Relaxed crystal structures

PbPt(CN)4 (P2/c), relaxed in r2SCAN+rVV10:
{"group": "P2/c", "cell": {"a": 7.108, "b": 7.132, "c": 6.898, "beta": 85.64}, "sites": [["Pb", "2f", 0.5, 0.4765, 0.25], ["Pt", "2a", 0, 0, 0], ["C", "4g", 0.2349, 0.1406, 0.028], ["C", "4g", 0.8574, 0.2369, -0.0096], ["N", "4g", 0.3712, 0.226, 0.0487], ["N", "4g", 0.7672, 0.373, -0.0125]]}

PbNi(CN)4 (P2/c), relaxed in r2SCAN+rVV10:
{"group": "P2/c", "cell": {"a": 6.666, "b": 6.936, "c": 7.358, "beta": 78.24}, "sites": [["Pb", "2f", 0.5, 0.4755, 0.25], ["Ni", "2a", 0, 0, 0], ["C", "4g", 0.2147, 0.1319, 0.0594], ["C", "4g", 0.8679, 0.2265, -0.0273], ["N", "4g", 0.3495, 0.2155, 0.101], ["N", "4g", 0.7748, 0.3672, -0.037]]}

PbAu2(CN)4 (I4/mmm), relaxed in r2SCAN+rVV10:
{"group": "I4/mmm", "cell": {"a": 4.505, "c": 18.666}, "sites": [["Pb", "2a", 0, 0, 0], ["Au", "4d", 0, 0.5, 0.25], ["C", "8g", 0, 0.5, 0.1443], ["N", "8g", 0, 0.5, 0.082]]}

PbRu(CN)4 (P21), relaxed in r2SCAN+rVV10:
{"group": "P2_1", "cell": {"a": 5.207, "b": 7.136, "c": 10.912, "beta": 100.79}, "sites": [["Pb", "2a", 0.2785, 0.505, 0.5564], ["Ru", "2a", 0.0852, 0.0262, 0.1789], ["C", "2a", 0.0317, 0.2373, 0.052], ["N", "2a", 0.9954, 0.3448, 0.9713], ["C", "2a", 0.4572, 0.0227, 0.169], ["N", "2a", 0.683, 0.0302, 0.1755], ["C", "2a", 0.2005, 0.1788, 0.3216], ["N", "2a", 0.3198, 0.2417, 0.4173], ["C", "2a", 0.1191, 0.8148, 0.3004], ["N", "2a", 0.1263, 0.7096, 0.384]]}

Pb2Re(CN)5 (Imm2), relaxed in r2SCAN+rVV10:
{"group": "Imm2", "cell": {"a": 7.014, "b": 14.133, "c": 5.274}, "sites": [["Pb", "4d", 0.5, 0.2971, 0], ["Re", "2a", 0, 0, 0.0455], ["C", "2a", 0, 0, 0.4218], ["N", "2a", 0, 0, 0.6458], ["C", "8e", 0.1878, 0.1075, -0.0063], ["N", "8e", 0.2626, 0.1766, -0.0869]]}

PbPd(CN)4 (P2/c), relaxed in r2SCAN+rVV10:
{"group": "P2/c", "cell": {"a": 7.026, "b": 7.135, "c": 7.081, "beta": 81.31}, "sites": [["Pb", "2f", 0.5, 0.4748, 0.25], ["Pd", "2a", 0, 0, 0], ["C", "4g", 0.2322, 0.1396, 0.0433], ["C", "4g", 0.8593, 0.2377, -0.0219], ["N", "4g", 0.3657, 0.2236, 0.0739], ["N", "4g", 0.7681, 0.3729, -0.0294]]}
